Relaxed surfaces of Cu3GaS4 (I-42m)

Miller indices refer to the conventional cell with roughly a = 5.2 Å, c = 10.6 Å. A slab's termination, or an adsorbate's site, needn't be the most stable one. Unless it was free, the lattice is the bulk crystal's, which may come from another functional.

A (110) slab (9 Cu, 3 Ga and 12 S atoms), relaxed in r2SCAN with the first 8 atoms held:
24
Lattice="6.4422 0 0 -2.2255 6.0456 0 0 0 23.3719" pbc="T T F"
Ga 0 0 10.755
S -0.029 2.289 10.755
Cu 2.108 3.023 10.755
S 2.059 5.282 10.755
Cu 3.221 0 12.598
S 3.202 2.26 12.58
Cu -1.113 3.023 12.598
S -1.132 5.283 12.616
S -0.022 2.257 6.879
S 2.091 5.287 6.879
Cu 6.201 0.168 7.527
Ga 1.853 3.201 7.529
Cu -1.032 2.987 8.787
Cu 1.057 5.982 8.787
S -1.088 5.252 8.935
S 3.267 2.215 8.951
S -0.027 2.196 14.411
S 2.147 5.313 14.411
Ga 2.126 3.01 14.492
Cu -2.088 5.95 14.588
Cu 3.028 0.232 15.845
Cu 5.045 3.124 15.845
S -0.983 5.179 16.329
S 3.082 2.344 16.432

A (102) slab (18 Cu, 6 Ga and 24 S atoms), relaxed in r2SCAN:
48
Lattice="5.212 0 0 0 14.8438 0 0 0 23.4522" pbc="T T F"
S 3.924 5.619 6.848
S 3.877 1.956 6.854
S 3.977 9.361 7.011
S 4.079 13.16 7.072
Ga 4.905 3.779 7.535
Cu 4.923 7.448 7.516
Cu 4.922 11.251 7.505
Cu 4.972 0.208 7.591
Cu 2.692 1.929 8.815
Cu 2.708 5.679 8.783
Cu 2.76 13.102 8.84
S 1.37 7.505 8.947
Ga 2.673 9.392 8.855
S 1.394 0.07 9.013
S 1.385 3.803 8.991
S 1.362 11.293 8.954
S 3.932 5.69 10.727
S 3.892 1.963 10.782
Cu 0.007 3.818 10.813
Cu 0.037 7.535 10.779
S 3.949 9.404 10.78
Cu 0.081 11.248 10.832
S 3.91 13.055 10.816
Ga 0.015 0.092 10.861
Cu 2.613 1.977 12.64
Ga 2.621 5.703 12.591
S 1.304 7.584 12.636
Cu 2.687 9.391 12.62
S 1.326 0.105 12.726
S 1.286 3.832 12.671
S 1.343 11.235 12.672
Cu 2.643 13.104 12.673
S 4 5.725 14.439
S 3.991 1.992 14.462
S 3.968 9.346 14.498
S 3.976 13.134 14.505
Cu 0.086 3.866 14.637
Cu 0.154 7.537 14.612
Ga 0.067 11.246 14.597
Cu 0.102 0.116 14.67
Ga 2.299 2.016 15.917
Cu 2.366 5.588 15.861
Cu 2.316 9.387 15.947
Cu 2.317 13.191 15.936
S 1.473 7.479 16.38
S 1.371 11.278 16.441
S 1.318 0.176 16.604
S 1.271 3.839 16.598

A (112) slab (12 Cu, 4 Ga and 16 S atoms), relaxed in r2SCAN with the first 16 atoms held:
32
Lattice="6.4422 0 0 0 7.3709 0 0 0 23.9721" pbc="T T F"
S 2.137 0 10.123
S 5.349 1.824 10.094
S 2.158 3.685 10.093
S 5.349 5.546 10.094
Cu 0 0 10.856
Cu 3.221 1.843 10.856
Ga 0 3.685 10.856
Cu 3.221 5.528 10.856
S 0.05 0 13.116
S 3.24 1.861 13.117
S 0.029 3.685 13.146
S 3.24 5.51 13.117
Ga 4.334 0 13.879
Cu 1.113 1.843 13.879
Cu 4.334 3.685 13.879
Cu 1.113 5.528 13.879
S 4.294 0 7.086
S 1.055 1.867 7.09
S 1.055 5.504 7.09
S 4.281 3.685 7.275
Ga 2.13 0 7.803
Cu 5.359 1.842 7.807
Cu 2.162 3.685 7.807
Cu 5.359 5.529 7.807
Ga 2.203 3.685 15.94
Cu 5.447 1.887 16.099
Cu 5.447 5.484 16.099
Cu 2.262 0 16.204
S 4.405 0 16.17
S 1.13 1.818 16.308
S 1.13 5.553 16.308
S 4.34 3.685 16.365

A (111) slab (18 Cu, 6 Ga and 24 S atoms), relaxed in r2SCAN with the first 20 atoms held:
48
Lattice="7.3709 0 0 -3.6854 11.192 0 0 0 24.1487" pbc="T T F"
Cu 1.843 1.888 10.119
Cu 5.528 1.888 10.119
S -1.824 8.719 10.55
S 1.824 8.719 10.55
Cu 0 9.978 10.989
Ga 3.685 9.978 10.989
S 0 5.635 11.445
S 3.685 5.647 11.411
Cu -1.843 6.877 11.859
Cu 1.843 6.877 11.859
S 1.824 2.517 12.29
S 5.546 2.517 12.29
Cu 0 3.776 12.729
Ga 3.685 3.776 12.729
S 0 10.637 13.151
S 3.685 10.624 13.185
Cu 1.843 0.674 13.599
Cu 5.528 0.674 13.599
S -1.861 7.506 14.03
S 1.861 7.506 14.03
S -1.854 9.867 6.923
S 1.854 9.867 6.923
Ga 0 10.625 7.814
Cu 3.685 10.668 7.835
S 0 6.813 7.958
S 3.685 6.839 8.128
Cu -1.85 8.036 8.329
Cu 1.85 8.036 8.329
S 1.863 3.72 8.8
S 5.508 3.72 8.8
Ga 0 4.944 9.237
Cu 3.685 4.956 9.228
S 0 0.668 9.669
S 3.685 0.667 9.688
Ga 0 8.756 14.507
Cu 3.685 8.798 14.634
Cu 1.848 5.511 14.849
Cu 5.523 5.511 14.849
S 3.685 4.338 14.973
S 0 4.384 15.04
Ga 0 2.261 15.627
Cu 3.685 2.274 15.642
S 1.861 1.142 15.953
S 5.51 1.142 15.953
Cu -1.924 10.212 16.559
Cu 1.924 10.212 16.559
S 0 9.175 16.725
S 3.685 9.024 16.843

A (110) slab (18 Cu, 6 Ga and 24 S atoms), relaxed in r2SCAN:
48
Lattice="7.3709 0 0 0 10.5678 0 0 0 25.1963" pbc="T T F"
S 1.85 1.359 6.85
S 5.521 1.359 6.85
Cu 0 0.396 7.483
Ga 3.685 0.365 7.476
Cu 1.85 2.621 8.792
Cu 5.521 2.621 8.792
S 3.685 3.935 8.843
S 3.685 9.12 8.793
S 0 9.246 8.859
S 0 3.792 8.977
Cu 1.822 8.144 9.382
Cu 5.548 8.144 9.382
S 1.883 1.33 10.72
S 5.488 1.33 10.72
Cu 0 5.102 10.702
Ga 3.685 5.125 10.737
Cu 3.685 10.506 10.703
Ga 0 0.027 10.751
S 1.811 6.474 10.782
S 5.56 6.474 10.782
S 3.685 9.18 12.519
Cu 1.834 2.569 12.607
Cu 5.537 2.569 12.607
S 0 3.893 12.628
Cu 1.834 7.852 12.589
Cu 5.537 7.852 12.589
S 0 9.177 12.568
S 3.685 3.896 12.678
S 1.811 1.19 14.414
S 5.56 1.19 14.414
Ga 0 5.31 14.445
Cu 3.685 5.222 14.493
S 1.883 6.614 14.476
S 5.488 6.614 14.476
Cu 0 10.386 14.494
Ga 3.685 10.408 14.46
Cu 1.822 2.86 15.814
Cu 5.548 2.86 15.814
S 0 9.076 16.219
S 0 3.962 16.337
S 3.685 3.836 16.404
Cu 1.85 7.905 16.404
Cu 5.521 7.905 16.404
S 3.685 9.219 16.353
Ga 3.685 5.648 17.72
Cu 0 5.68 17.713
S 1.85 6.643 18.346
S 5.521 6.643 18.346
